Relaxed structures: Fm-3m LiH(100) on P63/mmc WSe2(0001)

6 cells of LiH(100) on 5 of WSe2(0001), with [01-1] along [1-100]; the film is strained by +1.2% and −2.6% in the plane and +0.4% along its normal. The learned potential PET-MAD placed the film on the substrate, for up to three pairs of terminations. DFT then relaxed up to 6 Å on each side of the interface, with the rest of the substrate held and the rest of the film rigid, and the same atoms of each slab alone.

The interface (54 H, 54 Li, 40 Se and 20 W atoms), relaxed in r2SCAN+rVV10:
168
Lattice="0 5.7146 0 -8.2483 -2.8573 0 0 0 56" pbc="T T F"
Se -6.592 -1.912 7.093
Se -8.242 0.946 7.093
Se -4.942 0.946 7.093
Se -1.643 0.946 7.093
Se -3.293 3.803 7.093
W -8.245 -0.959 8.756
W -4.945 -0.959 8.756
W -6.595 1.898 8.756
W -3.296 1.898 8.756
W -1.646 4.755 8.756
Se -6.595 -1.912 10.417
Se -8.245 0.945 10.417
Se -4.945 0.945 10.417
Se -1.646 0.945 10.417
Se -3.296 3.802 10.417
Se -4.949 -0.952 13.733
Se -6.599 1.905 13.733
Se -3.299 1.905 13.733
Se 0 1.905 13.733
Se -1.65 4.762 13.733
W -6.599 -1.905 15.399
W -4.949 0.952 15.399
W -1.65 0.952 15.399
W -3.299 3.81 15.399
W 0 3.81 15.399
Se -4.949 -0.952 17.065
Se -6.599 1.905 17.065
Se -3.299 1.905 17.065
Se 0 1.905 17.065
Se -1.65 4.762 17.065
Se -6.599 -1.905 20.274
Se -4.949 0.952 20.274
Se -1.65 0.952 20.274
Se -3.299 3.81 20.274
Se 0 3.81 20.274
W -4.949 -0.952 21.941
W -6.599 1.905 21.941
W -3.299 1.905 21.941
W 0 1.905 21.941
W -1.65 4.762 21.941
Se -6.599 -1.905 23.607
Se -4.949 0.952 23.607
Se -1.65 0.952 23.607
Se -3.299 3.81 23.607
Se 0 3.81 23.607
Se -4.956 -0.946 26.804
Se -6.606 1.913 26.803
Se -3.307 1.916 26.802
Se -0.007 1.914 26.802
Se -1.657 4.768 26.804
W -6.608 -1.897 28.468
W -4.955 0.961 28.465
W -1.658 0.961 28.465
W -3.307 3.817 28.471
W -0.006 3.817 28.469
Se -4.962 -0.941 30.131
Se -6.599 1.913 30.132
Se -3.306 1.91 30.134
Se -0.014 1.912 30.132
Se -1.653 4.774 30.131
H -7.381 -2.376 33.035
H -7.386 0.481 33.036
H -4.635 0.486 33.035
H -1.885 0.486 33.036
H -4.632 3.334 33.044
H -1.887 3.334 33.045
Li -5.997 -0.946 33.083
Li -3.259 -0.947 33.096
Li -6.019 1.912 33.072
Li -3.26 1.913 33.072
Li -0.501 1.912 33.071
Li -0.521 4.768 33.085
Li -7.384 -2.376 35.038
H -6.008 -0.947 35.037
H -3.26 -0.947 35.039
Li -7.384 0.481 35.038
Li -4.635 0.485 35.04
Li -1.884 0.485 35.04
H -6.01 1.909 35.036
H -3.26 1.909 35.038
H -0.509 1.909 35.037
Li -4.635 3.335 35.04
Li -1.884 3.335 35.04
H -0.51 4.768 35.037
H -7.383 -2.377 37.029
Li -6.009 -0.948 37.037
Li -3.259 -0.948 37.037
H -7.384 0.48 37.029
H -4.634 0.481 37.03
H -1.884 0.481 37.03
Li -6.01 1.909 37.037
Li -3.26 1.909 37.037
Li -0.509 1.909 37.037
H -4.634 3.338 37.03
H -1.885 3.338 37.03
Li -0.51 4.766 37.037
Li -7.383 -2.377 39.036
H -6.009 -0.949 39.036
H -3.259 -0.948 39.036
Li -7.383 0.48 39.036
Li -4.634 0.48 39.036
Li -1.884 0.48 39.036
H -6.009 1.909 39.036
H -3.259 1.909 39.036
H -0.51 1.909 39.036
Li -4.634 3.337 39.036
Li -1.884 3.337 39.036
H -0.51 4.766 39.036
H -7.383 -2.377 41.039
Li -6.009 -0.949 41.039
Li -3.259 -0.948 41.039
H -7.383 0.48 41.039
H -4.634 0.48 41.039
H -1.884 0.48 41.039
Li -6.009 1.909 41.039
Li -3.259 1.909 41.039
Li -0.51 1.909 41.039
H -4.634 3.337 41.039
H -1.884 3.337 41.039
Li -0.51 4.766 41.039
Li -7.383 -2.377 43.041
H -6.009 -0.949 43.041
H -3.259 -0.948 43.041
Li -7.383 0.48 43.041
Li -4.634 0.48 43.041
Li -1.884 0.48 43.041
H -6.009 1.909 43.041
H -3.259 1.909 43.041
H -0.51 1.909 43.041
Li -4.634 3.337 43.041
Li -1.884 3.337 43.041
H -0.51 4.766 43.041
H -7.383 -2.377 45.044
Li -6.009 -0.949 45.044
Li -3.259 -0.948 45.044
H -7.383 0.48 45.044
H -4.634 0.48 45.044
H -1.884 0.48 45.044
Li -6.009 1.909 45.044
Li -3.259 1.909 45.044
Li -0.51 1.909 45.044
H -4.634 3.337 45.044
H -1.884 3.337 45.044
Li -0.51 4.766 45.044
Li -7.385 -2.377 47.028
H -6.007 -0.947 47.025
H -3.258 -0.948 47.025
Li -7.385 0.481 47.028
Li -4.636 0.481 47.028
Li -1.887 0.481 47.028
H -6.007 1.91 47.025
H -3.258 1.91 47.025
H -0.508 1.91 47.025
Li -4.636 3.338 47.028
Li -1.887 3.338 47.028
H -0.508 4.767 47.025
H -7.383 -2.376 49.014
Li -6.01 -0.949 48.952
Li -3.26 -0.949 48.952
H -7.383 0.482 49.014
H -4.634 0.482 49.014
H -1.884 0.482 49.014
Li -6.01 1.908 48.952
Li -3.26 1.908 48.952
Li -0.511 1.908 48.952
H -4.634 3.339 49.014
H -1.884 3.339 49.014
Li -0.511 4.765 48.952

The strained slab of Fm-3m LiH(100) alone (54 H and 54 Li atoms), relaxed in r2SCAN+rVV10:
108
Lattice="0 5.7146 0 -8.2483 -2.8573 0 0 0 30.24" pbc="T T F"
H -7.382 -2.379 7.132
H -7.382 0.478 7.132
H -4.633 0.478 7.132
H -1.883 0.478 7.132
H -4.633 3.335 7.132
H -1.883 3.335 7.132
Li -6.007 -0.951 7.18
Li -3.258 -0.951 7.18
Li -6.007 1.907 7.18
Li -3.258 1.906 7.18
Li -0.508 1.907 7.18
Li -0.508 4.764 7.18
Li -7.382 -2.379 9.124
H -6.007 -0.951 9.129
H -3.257 -0.951 9.129
Li -7.382 0.478 9.124
Li -4.633 0.478 9.124
Li -1.883 0.478 9.124
H -6.007 1.907 9.129
H -3.257 1.907 9.129
H -0.508 1.907 9.129
Li -4.633 3.335 9.124
Li -1.883 3.335 9.124
H -0.508 4.764 9.129
H -7.381 -2.379 11.117
Li -6.007 -0.951 11.115
Li -3.257 -0.951 11.115
H -7.381 0.478 11.117
H -4.631 0.478 11.117
H -1.882 0.478 11.117
Li -6.007 1.907 11.115
Li -3.257 1.906 11.115
Li -0.508 1.906 11.115
H -4.631 3.335 11.117
H -1.882 3.335 11.117
Li -0.508 4.764 11.115
Li -7.38 -2.38 13.1
H -6.006 -0.951 13.1
H -3.256 -0.951 13.1
Li -7.38 0.478 13.1
Li -4.631 0.478 13.1
Li -1.882 0.478 13.1
H -6.006 1.906 13.1
H -3.256 1.906 13.1
H -0.507 1.906 13.1
Li -4.631 3.335 13.1
Li -1.882 3.335 13.1
H -0.507 4.764 13.1
H -7.38 -2.38 15.102
Li -6.006 -0.951 15.102
Li -3.256 -0.951 15.102
H -7.38 0.478 15.102
H -4.631 0.478 15.102
H -1.882 0.478 15.102
Li -6.006 1.906 15.102
Li -3.256 1.906 15.102
Li -0.507 1.906 15.102
H -4.631 3.335 15.102
H -1.882 3.335 15.102
Li -0.507 4.764 15.102
Li -7.38 -2.38 17.105
H -6.006 -0.951 17.105
H -3.256 -0.951 17.105
Li -7.38 0.478 17.105
Li -4.631 0.478 17.105
Li -1.882 0.478 17.105
H -6.006 1.906 17.105
H -3.256 1.906 17.105
H -0.507 1.906 17.105
Li -4.631 3.335 17.105
Li -1.882 3.335 17.105
H -0.507 4.764 17.105
H -7.38 -2.38 19.107
Li -6.006 -0.951 19.107
Li -3.256 -0.951 19.107
H -7.38 0.478 19.107
H -4.631 0.478 19.107
H -1.882 0.478 19.107
Li -6.006 1.906 19.107
Li -3.256 1.906 19.107
Li -0.507 1.906 19.107
H -4.631 3.335 19.107
H -1.882 3.335 19.107
Li -0.507 4.764 19.107
Li -7.383 -2.379 21.092
H -6.005 -0.95 21.089
H -3.255 -0.95 21.089
Li -7.383 0.478 21.092
Li -4.633 0.478 21.092
Li -1.884 0.478 21.092
H -6.005 1.907 21.089
H -3.255 1.907 21.089
H -0.506 1.907 21.089
Li -4.633 3.336 21.092
Li -1.884 3.336 21.092
H -0.506 4.765 21.089
Li -6.007 -0.952 23.015
Li -3.258 -0.952 23.015
Li -6.007 1.905 23.015
Li -3.258 1.905 23.015
Li -0.508 1.905 23.015
Li -0.508 4.763 23.015
H -7.38 -2.378 23.077
H -7.38 0.479 23.077
H -4.631 0.479 23.077
H -1.881 0.479 23.077
H -4.631 3.336 23.077
H -1.881 3.336 23.077
